Relaxed structures from a DFT study of the reaction SiH4(g) → SiH3* + H* (dissociative adsorption; SiH3 goes to the Sb atom and H to the Si atom) at the two atoms of one dimer (bare Si and bare Sb) on clean Si(001)-2×1

They can include metastable forms and reference structures, such as a clean host or a free molecule. Learned potentials proposed many of the starting structures, and made any amorphous part.

A slab (H36SbSi112, net moment 1 μB), relaxed in r2SCAN+rVV10 with the first 64 atoms held:
149
Lattice="15.3748 0 0 0 15.3748 0 0 0 25" pbc="T T F"
H 1.922 0.789 6
H 5.766 0.789 6
H 9.609 0.789 6
H 13.453 0.789 6
H 1.922 3.055 6
H 5.766 3.055 6
H 9.609 3.055 6
H 13.453 3.055 6
H 1.922 4.633 6
H 5.766 4.633 6
H 9.609 4.633 6
H 13.453 4.633 6
H 1.922 6.899 6
H 5.766 6.899 6
H 9.609 6.899 6
H 13.453 6.899 6
H 1.922 8.476 6
H 5.766 8.476 6
H 9.609 8.476 6
H 13.453 8.476 6
H 1.922 10.742 6
H 5.766 10.742 6
H 9.609 10.742 6
H 13.453 10.742 6
H 1.922 12.32 6
H 5.766 12.32 6
H 9.609 12.32 6
H 13.453 12.32 6
H 1.922 14.586 6
H 5.766 14.586 6
H 9.609 14.586 6
H 13.453 14.586 6
Si 1.922 1.922 6.968
Si 5.766 1.922 6.968
Si 9.609 1.922 6.968
Si 13.453 1.922 6.968
Si 1.922 5.766 6.968
Si 5.766 5.766 6.968
Si 9.609 5.766 6.968
Si 13.453 5.766 6.968
Si 1.922 9.609 6.968
Si 5.766 9.609 6.968
Si 9.609 9.609 6.968
Si 13.453 9.609 6.968
Si 1.922 13.453 6.968
Si 5.766 13.453 6.968
Si 9.609 13.453 6.968
Si 13.453 13.453 6.968
Si 0 1.922 8.327
Si 3.844 1.922 8.327
Si 7.687 1.922 8.327
Si 11.531 1.922 8.327
Si 0 5.766 8.327
Si 3.844 5.766 8.327
Si 7.687 5.766 8.327
Si 11.531 5.766 8.327
Si 0 9.609 8.327
Si 3.844 9.609 8.327
Si 7.687 9.609 8.327
Si 11.531 9.609 8.327
Si 0 13.453 8.327
Si 3.844 13.453 8.327
Si 7.687 13.453 8.327
Si 11.531 13.453 8.327
Si 3.909 0 9.681
Si 7.673 0 9.687
Si 11.597 0 9.681
Si 15.361 0 9.687
Si 3.862 3.842 9.686
Si 7.635 3.842 9.685
Si 11.547 3.842 9.688
Si 15.322 3.842 9.686
Si 3.896 7.687 9.682
Si 7.656 7.687 9.676
Si 11.587 7.687 9.678
Si 15.346 7.687 9.679
Si 3.862 11.533 9.685
Si 7.635 11.533 9.685
Si 11.547 11.532 9.688
Si 15.322 11.533 9.686
Si 1.957 0 10.942
Si 9.644 0 10.941
Si 1.935 7.687 10.934
Si 9.624 7.687 10.92
Si 1.901 3.844 10.956
Si 9.586 3.85 10.959
Si 1.9 11.531 10.955
Si 9.586 11.524 10.959
Si 5.793 0 11.143
Si 13.482 0 11.141
Si 5.744 3.836 11.133
Si 13.429 3.836 11.136
Si 5.782 7.688 11.137
Si 13.469 7.688 11.138
Si 5.744 11.539 11.133
Si 13.429 11.538 11.136
Si 1.925 1.917 12.276
Si 9.611 1.918 12.277
Si 1.889 5.777 12.264
Si 9.572 5.789 12.258
Si 1.888 9.598 12.263
Si 9.572 9.586 12.259
Si 1.925 13.458 12.275
Si 9.611 13.456 12.277
Si 5.785 5.756 12.534
Si 13.465 5.759 12.537
Si 5.784 9.62 12.533
Si 13.464 9.616 12.537
Si 5.762 1.92 12.553
Si 13.449 1.918 12.553
Si 5.762 13.455 12.554
Si 13.449 13.457 12.554
Si 3.739 5.805 13.746
Si 11.411 5.787 13.736
Si 3.738 9.571 13.745
Si 11.411 9.589 13.736
Si 3.738 1.803 13.818
Si 11.427 1.79 13.819
Si 0.103 2.015 13.804
Si 7.789 2.018 13.809
Si 0.109 5.695 13.798
Si 7.808 5.705 13.794
Si 0.109 9.679 13.798
Si 7.807 9.67 13.794
Si 0.103 13.359 13.804
Si 7.789 13.356 13.808
Si 3.738 13.573 13.817
Si 11.426 13.586 13.819
Si 0.997 -0.001 14.547
Si 2.817 3.814 14.531
Si 10.5 3.794 14.523
Si 2.816 11.562 14.53
Si 10.5 11.582 14.523
Si 8.681 0 14.555
Si 0.685 7.687 14.895
Si 3.074 7.688 15.011
Si 8.268 7.687 14.982
Si 0.604 3.85 15.225
Si 8.29 3.857 15.227
Si 0.604 11.524 15.226
Si 8.289 11.517 15.227
Si 3.221 0 15.285
Si 10.907 0.001 15.294
Sb 10.895 7.688 15.453
H 7.656 7.686 16.345
Si 4.039 7.699 17.155
H 4.836 6.459 17.346
H 4.938 8.875 17.283
H 2.993 7.771 18.204

A slab (H36SbSi112, net moment 1 μB), relaxed in r2SCAN+rVV10 with the first 64 atoms held:
149
Lattice="15.3748 0 0 0 15.3748 0 0 0 25" pbc="T T F"
H 1.922 0.789 6
H 5.766 0.789 6
H 9.609 0.789 6
H 13.453 0.789 6
H 1.922 3.055 6
H 5.766 3.055 6
H 9.609 3.055 6
H 13.453 3.055 6
H 1.922 4.633 6
H 5.766 4.633 6
H 9.609 4.633 6
H 13.453 4.633 6
H 1.922 6.899 6
H 5.766 6.899 6
H 9.609 6.899 6
H 13.453 6.899 6
H 1.922 8.476 6
H 5.766 8.476 6
H 9.609 8.476 6
H 13.453 8.476 6
H 1.922 10.742 6
H 5.766 10.742 6
H 9.609 10.742 6
H 13.453 10.742 6
H 1.922 12.32 6
H 5.766 12.32 6
H 9.609 12.32 6
H 13.453 12.32 6
H 1.922 14.586 6
H 5.766 14.586 6
H 9.609 14.586 6
H 13.453 14.586 6
Si 1.922 1.922 6.968
Si 5.766 1.922 6.968
Si 9.609 1.922 6.968
Si 13.453 1.922 6.968
Si 1.922 5.766 6.968
Si 5.766 5.766 6.968
Si 9.609 5.766 6.968
Si 13.453 5.766 6.968
Si 1.922 9.609 6.968
Si 5.766 9.609 6.968
Si 9.609 9.609 6.968
Si 13.453 9.609 6.968
Si 1.922 13.453 6.968
Si 5.766 13.453 6.968
Si 9.609 13.453 6.968
Si 13.453 13.453 6.968
Si 0 1.922 8.327
Si 3.844 1.922 8.327
Si 7.687 1.922 8.327
Si 11.531 1.922 8.327
Si 0 5.766 8.327
Si 3.844 5.766 8.327
Si 7.687 5.766 8.327
Si 11.531 5.766 8.327
Si 0 9.609 8.327
Si 3.844 9.609 8.327
Si 7.687 9.609 8.327
Si 11.531 9.609 8.327
Si 0 13.453 8.327
Si 3.844 13.453 8.327
Si 7.687 13.453 8.327
Si 11.531 13.453 8.327
Si 3.907 0 9.683
Si 7.676 0 9.69
Si 11.585 0 9.691
Si 15.358 0 9.687
Si 3.86 3.842 9.682
Si 7.636 3.844 9.689
Si 11.549 3.844 9.686
Si 15.319 3.842 9.679
Si 3.898 7.687 9.678
Si 7.655 7.687 9.672
Si 11.588 7.687 9.679
Si 15.358 7.687 9.682
Si 3.86 11.532 9.683
Si 7.635 11.531 9.689
Si 11.547 11.53 9.688
Si 15.318 11.533 9.679
Si 1.953 0.001 10.944
Si 1.895 3.841 10.944
Si 1.948 7.687 10.943
Si 9.621 7.687 10.919
Si 1.894 11.535 10.944
Si 9.636 0 10.968
Si 9.591 3.84 10.962
Si 9.588 11.532 10.966
Si 5.795 -0.001 11.142
Si 13.48 0 11.143
Si 5.738 3.833 11.133
Si 13.432 3.833 11.132
Si 5.784 7.687 11.131
Si 13.478 7.687 11.133
Si 5.738 11.542 11.134
Si 13.431 11.543 11.132
Si 9.603 5.788 12.248
Si 1.923 1.921 12.272
Si 9.609 1.924 12.299
Si 1.925 5.765 12.265
Si 1.924 9.61 12.264
Si 9.598 9.583 12.253
Si 1.922 13.455 12.272
Si 9.608 13.451 12.299
Si 5.751 5.76 12.525
Si 13.485 5.759 12.527
Si 5.75 9.614 12.527
Si 13.483 9.616 12.526
Si 5.766 1.918 12.552
Si 13.456 1.921 12.553
Si 5.765 13.457 12.554
Si 13.455 13.454 12.553
Si 7.791 5.627 13.747
Si 11.436 5.759 13.724
Si 11.435 9.619 13.724
Si 3.739 1.813 13.803
Si 11.436 1.799 13.815
Si 0.108 2.028 13.803
Si 7.787 2.019 13.815
Si 0.118 5.653 13.807
Si 3.738 5.867 13.797
Si 3.737 9.509 13.797
Si 0.117 9.718 13.806
Si 7.785 9.746 13.758
Si 0.107 13.348 13.803
Si 7.786 13.357 13.815
Si 3.738 13.563 13.803
Si 11.435 13.579 13.815
Si 0.986 0 14.538
Si 2.858 3.839 14.535
Si 10.531 3.792 14.547
Si 0.993 7.686 14.534
Si 2.858 11.537 14.535
Si 10.531 11.587 14.544
Si 8.667 0 14.554
Si 8.418 7.684 14.624
Si 3.211 0.001 15.261
Si 10.894 0.002 15.267
Si 0.635 3.839 15.266
Si 8.301 3.854 15.259
Si 3.222 7.688 15.252
Si 0.634 11.534 15.26
Si 8.304 11.523 15.26
Sb 10.927 7.691 15.419
H 7.538 7.673 16.237
Si 7.574 7.42 17.763
H 8.588 6.374 17.997
H 6.203 6.989 18.104
H 7.944 8.718 18.359

A slab (H36SbSi112, net moment 1 μB), relaxed in r2SCAN+rVV10 with the first 64 atoms held:
149
Lattice="15.3748 0 0 0 15.3748 0 0 0 25" pbc="T T F"
H 1.922 0.789 6
H 5.766 0.789 6
H 9.609 0.789 6
H 13.453 0.789 6
H 1.922 3.055 6
H 5.766 3.055 6
H 9.609 3.055 6
H 13.453 3.055 6
H 1.922 4.633 6
H 5.766 4.633 6
H 9.609 4.633 6
H 13.453 4.633 6
H 1.922 6.899 6
H 5.766 6.899 6
H 9.609 6.899 6
H 13.453 6.899 6
H 1.922 8.476 6
H 5.766 8.476 6
H 9.609 8.476 6
H 13.453 8.476 6
H 1.922 10.742 6
H 5.766 10.742 6
H 9.609 10.742 6
H 13.453 10.742 6
H 1.922 12.32 6
H 5.766 12.32 6
H 9.609 12.32 6
H 13.453 12.32 6
H 1.922 14.586 6
H 5.766 14.586 6
H 9.609 14.586 6
H 13.453 14.586 6
Si 1.922 1.922 6.968
Si 5.766 1.922 6.968
Si 9.609 1.922 6.968
Si 13.453 1.922 6.968
Si 1.922 5.766 6.968
Si 5.766 5.766 6.968
Si 9.609 5.766 6.968
Si 13.453 5.766 6.968
Si 1.922 9.609 6.968
Si 5.766 9.609 6.968
Si 9.609 9.609 6.968
Si 13.453 9.609 6.968
Si 1.922 13.453 6.968
Si 5.766 13.453 6.968
Si 9.609 13.453 6.968
Si 13.453 13.453 6.968
Si 0 1.922 8.327
Si 3.844 1.922 8.327
Si 7.687 1.922 8.327
Si 11.531 1.922 8.327
Si 0 5.766 8.327
Si 3.844 5.766 8.327
Si 7.687 5.766 8.327
Si 11.531 5.766 8.327
Si 0 9.609 8.327
Si 3.844 9.609 8.327
Si 7.687 9.609 8.327
Si 11.531 9.609 8.327
Si 0 13.453 8.327
Si 3.844 13.453 8.327
Si 7.687 13.453 8.327
Si 11.531 13.453 8.327
Si 3.909 0 9.681
Si 7.674 0 9.685
Si 11.597 0 9.681
Si 15.36 0 9.686
Si 3.863 3.843 9.685
Si 7.633 3.844 9.69
Si 11.544 3.842 9.685
Si 15.315 3.841 9.678
Si 3.904 7.687 9.682
Si 7.657 7.687 9.678
Si 11.584 7.687 9.682
Si 15.356 7.687 9.685
Si 3.863 11.532 9.685
Si 7.633 11.531 9.69
Si 11.544 11.533 9.685
Si 15.315 11.534 9.678
Si 1.956 0 10.941
Si 9.644 0 10.94
Si 1.893 3.843 10.939
Si 1.95 7.687 10.943
Si 9.62 7.687 10.93
Si 1.893 11.531 10.939
Si 9.587 3.847 10.963
Si 9.587 11.527 10.963
Si 5.795 0 11.14
Si 13.483 0 11.142
Si 5.739 3.843 11.142
Si 13.427 3.832 11.129
Si 5.786 7.688 11.144
Si 13.474 7.688 11.136
Si 5.739 11.532 11.142
Si 13.427 11.543 11.129
Si 1.923 1.923 12.268
Si 9.614 1.915 12.277
Si 1.919 5.764 12.268
Si 9.577 5.786 12.266
Si 1.919 9.611 12.269
Si 9.576 9.588 12.267
Si 1.923 13.452 12.267
Si 9.614 13.459 12.277
Si 5.764 1.92 12.549
Si 13.466 5.753 12.528
Si 5.762 9.612 12.55
Si 13.465 9.622 12.527
Si 5.765 13.456 12.549
Si 13.452 1.919 12.553
Si 5.762 5.763 12.55
Si 13.452 13.456 12.554
Si 11.422 5.777 13.736
Si 11.421 9.6 13.736
Si 3.738 1.817 13.805
Si 11.431 1.785 13.818
Si 0.107 2.028 13.803
Si 7.791 2.014 13.805
Si 0.101 5.646 13.799
Si 7.795 5.687 13.787
Si 3.734 5.872 13.804
Si 3.735 9.505 13.804
Si 0.1 9.728 13.799
Si 7.794 9.687 13.788
Si 0.108 13.346 13.803
Si 7.791 13.359 13.806
Si 3.737 13.561 13.804
Si 11.43 13.59 13.818
Si 0.995 0 14.535
Si 8.686 -0.001 14.55
Si 2.851 3.844 14.54
Si 10.509 3.788 14.517
Si 0.962 7.687 14.52
Si 2.851 11.533 14.539
Si 10.506 11.589 14.518
Si 8.329 7.687 14.87
Si 8.3 3.85 15.222
Si 3.179 7.689 15.244
Si 8.298 11.523 15.225
Si 3.217 0.001 15.262
Si 10.91 0 15.297
Si 0.624 3.84 15.267
Si 0.625 11.534 15.267
Sb 10.902 7.688 15.448
H 5.931 6.4 16.62
H 5.955 8.832 16.731
Si 6.068 7.577 17.517
H 7.396 7.531 18.18
H 5.001 7.54 18.547

A slab (H36SbSi112, net moment 1 μB), relaxed in r2SCAN+rVV10 with the first 64 atoms held:
149
Lattice="15.3748 0 0 0 15.3748 0 0 0 25" pbc="T T F"
H 1.922 0.789 6
H 5.766 0.789 6
H 9.609 0.789 6
H 13.453 0.789 6
H 1.922 3.055 6
H 5.766 3.055 6
H 9.609 3.055 6
H 13.453 3.055 6
H 1.922 4.633 6
H 5.766 4.633 6
H 9.609 4.633 6
H 13.453 4.633 6
H 1.922 6.899 6
H 5.766 6.899 6
H 9.609 6.899 6
H 13.453 6.899 6
H 1.922 8.476 6
H 5.766 8.476 6
H 9.609 8.476 6
H 13.453 8.476 6
H 1.922 10.742 6
H 5.766 10.742 6
H 9.609 10.742 6
H 13.453 10.742 6
H 1.922 12.32 6
H 5.766 12.32 6
H 9.609 12.32 6
H 13.453 12.32 6
H 1.922 14.586 6
H 5.766 14.586 6
H 9.609 14.586 6
H 13.453 14.586 6
Si 1.922 1.922 6.968
Si 5.766 1.922 6.968
Si 9.609 1.922 6.968
Si 13.453 1.922 6.968
Si 1.922 5.766 6.968
Si 5.766 5.766 6.968
Si 9.609 5.766 6.968
Si 13.453 5.766 6.968
Si 1.922 9.609 6.968
Si 5.766 9.609 6.968
Si 9.609 9.609 6.968
Si 13.453 9.609 6.968
Si 1.922 13.453 6.968
Si 5.766 13.453 6.968
Si 9.609 13.453 6.968
Si 13.453 13.453 6.968
Si 0 1.922 8.327
Si 3.844 1.922 8.327
Si 7.687 1.922 8.327
Si 11.531 1.922 8.327
Si 0 5.766 8.327
Si 3.844 5.766 8.327
Si 7.687 5.766 8.327
Si 11.531 5.766 8.327
Si 0 9.609 8.327
Si 3.844 9.609 8.327
Si 7.687 9.609 8.327
Si 11.531 9.609 8.327
Si 0 13.453 8.327
Si 3.844 13.453 8.327
Si 7.687 13.453 8.327
Si 11.531 13.453 8.327
Si 3.906 0 9.684
Si 7.673 0 9.689
Si 11.585 0 9.691
Si 15.357 0 9.689
Si 3.865 3.843 9.684
Si 7.635 3.843 9.689
Si 11.545 3.844 9.687
Si 15.324 3.841 9.677
Si 3.901 7.687 9.681
Si 7.651 7.687 9.672
Si 11.583 7.687 9.678
Si 15.361 7.687 9.683
Si 3.865 11.532 9.683
Si 7.634 11.532 9.688
Si 11.545 11.531 9.686
Si 15.324 11.535 9.676
Si 1.952 0 10.946
Si 1.899 3.839 10.943
Si 1.95 7.686 10.947
Si 9.617 7.685 10.919
Si 1.899 11.534 10.942
Si 9.635 -0.001 10.964
Si 9.588 3.839 10.966
Si 9.587 11.534 10.962
Si 5.793 0 11.142
Si 13.478 0.001 11.146
Si 5.742 3.836 11.141
Si 13.435 3.823 11.124
Si 5.784 7.686 11.141
Si 13.475 7.687 11.128
Si 5.741 11.538 11.14
Si 13.434 11.553 11.123
Si 9.569 5.785 12.248
Si 9.567 9.588 12.244
Si 1.92 1.921 12.273
Si 9.607 1.919 12.3
Si 1.928 5.761 12.267
Si 1.928 9.612 12.265
Si 1.919 13.452 12.271
Si 9.605 13.452 12.297
Si 5.768 5.759 12.542
Si 13.508 5.752 12.512
Si 5.766 9.616 12.54
Si 13.508 9.624 12.509
Si 5.767 1.917 12.554
Si 13.453 1.921 12.559
Si 5.764 13.457 12.554
Si 13.453 13.455 12.557
Si 11.444 5.65 13.667
Si 11.443 9.724 13.664
Si 3.738 1.814 13.802
Si 11.428 1.793 13.817
Si 0.107 2.029 13.806
Si 7.785 2.019 13.821
Si 0.125 5.647 13.81
Si 7.802 5.674 13.788
Si 3.742 5.864 13.796
Si 3.741 9.512 13.796
Si 0.124 9.727 13.809
Si 7.8 9.701 13.786
Si 0.107 13.347 13.804
Si 7.785 13.361 13.817
Si 3.735 13.562 13.802
Si 11.43 13.593 13.818
Si 0.987 0.001 14.537
Si 2.859 3.84 14.541
Si 0.991 7.687 14.528
Si 2.855 11.537 14.538
Si 8.664 0.003 14.565
Si 10.504 3.756 14.603
Si 10.491 11.629 14.574
Si 8.148 7.689 14.955
Sb 10.791 7.69 15.116
Si 3.214 7.688 15.241
Si 3.209 0.001 15.258
Si 10.895 0.004 15.277
Si 0.633 3.835 15.276
Si 8.267 3.857 15.268
Si 0.63 11.539 15.274
Si 8.268 11.52 15.259
H 7.71 7.69 16.382
H 13.371 7.474 17.16
Si 11.932 7.719 17.415
H 11.71 9.056 18.007
H 11.343 6.648 18.248

A slab (H36SbSi112, net moment 1 μB), relaxed in r2SCAN+rVV10 with the first 64 atoms held:
149
Lattice="15.3748 0 0 0 15.3748 0 0 0 25" pbc="T T F"
H 1.922 0.789 6
H 5.766 0.789 6
H 9.609 0.789 6
H 13.453 0.789 6
H 1.922 3.055 6
H 5.766 3.055 6
H 9.609 3.055 6
H 13.453 3.055 6
H 1.922 4.633 6
H 5.766 4.633 6
H 9.609 4.633 6
H 13.453 4.633 6
H 1.922 6.899 6
H 5.766 6.899 6
H 9.609 6.899 6
H 13.453 6.899 6
H 1.922 8.476 6
H 5.766 8.476 6
H 9.609 8.476 6
H 13.453 8.476 6
H 1.922 10.742 6
H 5.766 10.742 6
H 9.609 10.742 6
H 13.453 10.742 6
H 1.922 12.32 6
H 5.766 12.32 6
H 9.609 12.32 6
H 13.453 12.32 6
H 1.922 14.586 6
H 5.766 14.586 6
H 9.609 14.586 6
H 13.453 14.586 6
Si 1.922 1.922 6.968
Si 5.766 1.922 6.968
Si 9.609 1.922 6.968
Si 13.453 1.922 6.968
Si 1.922 5.766 6.968
Si 5.766 5.766 6.968
Si 9.609 5.766 6.968
Si 13.453 5.766 6.968
Si 1.922 9.609 6.968
Si 5.766 9.609 6.968
Si 9.609 9.609 6.968
Si 13.453 9.609 6.968
Si 1.922 13.453 6.968
Si 5.766 13.453 6.968
Si 9.609 13.453 6.968
Si 13.453 13.453 6.968
Si 0 1.922 8.327
Si 3.844 1.922 8.327
Si 7.687 1.922 8.327
Si 11.531 1.922 8.327
Si 0 5.766 8.327
Si 3.844 5.766 8.327
Si 7.687 5.766 8.327
Si 11.531 5.766 8.327
Si 0 9.609 8.327
Si 3.844 9.609 8.327
Si 7.687 9.609 8.327
Si 11.531 9.609 8.327
Si 0 13.453 8.327
Si 3.844 13.453 8.327
Si 7.687 13.453 8.327
Si 11.531 13.453 8.327
Si 3.906 0 9.685
Si 7.674 0 9.69
Si 11.585 0 9.691
Si 15.358 0 9.688
Si 3.865 3.842 9.684
Si 7.634 3.843 9.688
Si 11.545 3.844 9.686
Si 15.324 3.841 9.676
Si 3.901 7.687 9.681
Si 7.65 7.687 9.672
Si 11.582 7.687 9.678
Si 15.362 7.687 9.681
Si 3.866 11.532 9.684
Si 7.635 11.532 9.689
Si 11.544 11.531 9.686
Si 15.323 11.534 9.675
Si 1.952 0 10.947
Si 1.898 3.84 10.942
Si 1.949 7.687 10.946
Si 9.616 7.688 10.919
Si 1.898 11.534 10.941
Si 9.635 0 10.966
Si 9.587 3.841 10.963
Si 9.588 11.535 10.965
Si 5.794 -0.001 11.144
Si 13.479 0 11.144
Si 5.742 3.836 11.141
Si 13.435 3.823 11.122
Si 5.784 7.687 11.142
Si 13.475 7.687 11.125
Si 5.742 11.538 11.141
Si 13.435 11.552 11.122
Si 9.568 5.786 12.245
Si 9.568 9.589 12.247
Si 1.919 1.922 12.272
Si 9.606 1.922 12.299
Si 1.928 5.762 12.265
Si 1.927 9.612 12.264
Si 1.918 13.452 12.271
Si 9.608 13.454 12.302
Si 5.766 5.758 12.543
Si 13.509 5.752 12.508
Si 5.766 9.616 12.543
Si 13.508 9.622 12.507
Si 5.766 1.917 12.555
Si 13.455 1.92 12.555
Si 5.766 13.456 12.557
Si 13.454 13.455 12.555
Si 11.445 5.653 13.662
Si 11.446 9.724 13.665
Si 3.736 1.815 13.802
Si 11.434 1.786 13.816
Si 0.107 2.027 13.806
Si 7.786 2.019 13.821
Si 0.125 5.646 13.808
Si 7.802 5.674 13.788
Si 3.74 5.863 13.797
Si 3.739 9.512 13.796
Si 0.123 9.726 13.807
Si 7.802 9.701 13.789
Si 0.106 13.347 13.803
Si 7.787 13.357 13.822
Si 3.734 13.559 13.801
Si 11.434 13.587 13.817
Si 0.984 -0.001 14.539
Si 2.854 3.839 14.54
Si 0.989 7.686 14.527
Si 2.85 11.536 14.539
Si 8.666 0 14.562
Si 10.499 3.75 14.578
Si 10.507 11.623 14.591
Si 8.149 7.687 14.955
Sb 10.792 7.687 15.115
Si 3.212 7.688 15.242
Si 3.209 0 15.254
Si 10.897 0.001 15.275
Si 0.629 3.835 15.275
Si 8.273 3.857 15.266
Si 0.624 11.538 15.273
Si 8.277 11.518 15.265
H 7.712 7.686 16.382
H 13.381 7.673 17.159
Si 11.923 7.683 17.419
H 11.495 6.463 18.137
H 11.512 8.912 18.132

A slab (H36SbSi112, net moment 1 μB), relaxed in r2SCAN+rVV10 with the first 64 atoms held:
149
Lattice="15.3748 0 0 0 15.3748 0 0 0 25" pbc="T T F"
H 1.922 0.789 6
H 5.766 0.789 6
H 9.609 0.789 6
H 13.453 0.789 6
H 1.922 3.055 6
H 5.766 3.055 6
H 9.609 3.055 6
H 13.453 3.055 6
H 1.922 4.633 6
H 5.766 4.633 6
H 9.609 4.633 6
H 13.453 4.633 6
H 1.922 6.899 6
H 5.766 6.899 6
H 9.609 6.899 6
H 13.453 6.899 6
H 1.922 8.476 6
H 5.766 8.476 6
H 9.609 8.476 6
H 13.453 8.476 6
H 1.922 10.742 6
H 5.766 10.742 6
H 9.609 10.742 6
H 13.453 10.742 6
H 1.922 12.32 6
H 5.766 12.32 6
H 9.609 12.32 6
H 13.453 12.32 6
H 1.922 14.586 6
H 5.766 14.586 6
H 9.609 14.586 6
H 13.453 14.586 6
Si 1.922 1.922 6.968
Si 5.766 1.922 6.968
Si 9.609 1.922 6.968
Si 13.453 1.922 6.968
Si 1.922 5.766 6.968
Si 5.766 5.766 6.968
Si 9.609 5.766 6.968
Si 13.453 5.766 6.968
Si 1.922 9.609 6.968
Si 5.766 9.609 6.968
Si 9.609 9.609 6.968
Si 13.453 9.609 6.968
Si 1.922 13.453 6.968
Si 5.766 13.453 6.968
Si 9.609 13.453 6.968
Si 13.453 13.453 6.968
Si 0 1.922 8.327
Si 3.844 1.922 8.327
Si 7.687 1.922 8.327
Si 11.531 1.922 8.327
Si 0 5.766 8.327
Si 3.844 5.766 8.327
Si 7.687 5.766 8.327
Si 11.531 5.766 8.327
Si 0 9.609 8.327
Si 3.844 9.609 8.327
Si 7.687 9.609 8.327
Si 11.531 9.609 8.327
Si 0 13.453 8.327
Si 3.844 13.453 8.327
Si 7.687 13.453 8.327
Si 11.531 13.453 8.327
Si 7.665 -0.001 9.687
Si 11.563 0.001 9.702
Si 15.341 0.001 9.694
Si 3.865 3.842 9.682
Si 7.641 3.845 9.683
Si 11.56 3.845 9.678
Si 15.327 3.842 9.67
Si 3.897 7.688 9.676
Si 7.658 7.687 9.677
Si 11.579 7.686 9.684
Si 15.348 7.686 9.691
Si 3.873 11.532 9.688
Si 7.643 11.532 9.692
Si 11.551 11.53 9.682
Si 15.328 11.533 9.671
Si 3.9 15.373 9.681
Si 1.898 3.841 10.94
Si 9.601 3.842 10.944
Si 1.946 7.689 10.941
Si 9.618 7.706 10.939
Si 1.901 11.533 10.938
Si 1.945 15.372 10.939
Si 9.601 11.544 10.962
Si 9.604 15.362 10.984
Si 5.748 3.836 11.13
Si 13.449 3.829 11.119
Si 5.78 7.7 11.129
Si 13.461 7.684 11.149
Si 5.751 11.536 11.147
Si 13.446 11.546 11.113
Si 5.784 15.357 11.136
Si 13.458 0 11.158
Si 9.626 5.779 12.241
Si 1.918 1.919 12.267
Si 9.637 1.931 12.283
Si 1.924 5.765 12.263
Si 1.929 9.611 12.266
Si 9.578 9.612 12.264
Si 9.595 13.446 12.322
Si 1.927 13.452 12.27
Si 5.744 1.912 12.53
Si 13.477 5.74 12.534
Si 5.743 5.765 12.516
Si 5.784 9.611 12.549
Si 13.486 9.633 12.521
Si 13.45 1.933 12.559
Si 13.457 13.44 12.555
Si 5.79 13.45 12.57
Si 11.427 5.529 13.73
Si 7.783 5.788 13.737
Si 11.431 9.811 13.693
Si 3.733 1.805 13.802
Si 7.763 1.87 13.784
Si 0.106 2.029 13.803
Si 11.42 1.998 13.809
Si 0.116 5.646 13.805
Si 3.737 5.873 13.8
Si 3.75 9.507 13.794
Si 0.117 9.73 13.805
Si 7.812 9.73 13.799
Si 0.111 13.337 13.802
Si 7.805 13.302 13.841
Si 11.433 13.433 13.807
Si 3.748 13.559 13.798
Si 2.862 3.839 14.534
Si 0.985 7.688 14.525
Si 2.864 11.533 14.538
Si 0.986 15.37 14.534
Si 8.746 3.821 14.554
Si 8.504 15.31 14.836
Si 10.81 0.021 14.883
Si 8.218 7.731 14.993
Sb 10.847 7.688 15.025
Si 10.614 11.578 14.97
Si 3.207 7.694 15.249
Si 0.641 3.836 15.267
Si 10.965 3.811 15.278
Si 0.639 11.534 15.273
Si 8.227 11.501 15.337
Si 3.211 15.367 15.259
H 11.403 7.694 16.632
Si 7.537 7.595 17.229
H 6.062 7.744 17.298
H 7.926 6.258 17.752
H 8.196 8.651 18.035
